Relaxed crystal structures

CrAs (F-43m), relaxed in r2SCAN+rVV10:
{"group": "F-43m", "cell": {"a": 5.619}, "sites": [["Cr", "4a", 0, 0, 0], ["As", "4c", 0.25, 0.25, 0.25]]}

VAs (F-43m), relaxed in r2SCAN+rVV10:
{"group": "F-43m", "cell": {"a": 5.657}, "sites": [["V", "4a", 0, 0, 0], ["As", "4c", 0.25, 0.25, 0.25]]}

LiInGe (F-43m), no spin, relaxed in r2SCAN+rVV10:
{"group": "F-43m", "cell": {"a": 6.293}, "sites": [["In", "4a", 0, 0, 0], ["Li", "4b", 0.5, 0.5, 0.5], ["Ge", "4c", 0.25, 0.25, 0.25]]}

LiInSn (F-43m), no spin, relaxed in r2SCAN+rVV10:
{"group": "F-43m", "cell": {"a": 6.696}, "sites": [["In", "4a", 0, 0, 0], ["Li", "4b", 0.5, 0.5, 0.5], ["Sn", "4c", 0.25, 0.25, 0.25]]}
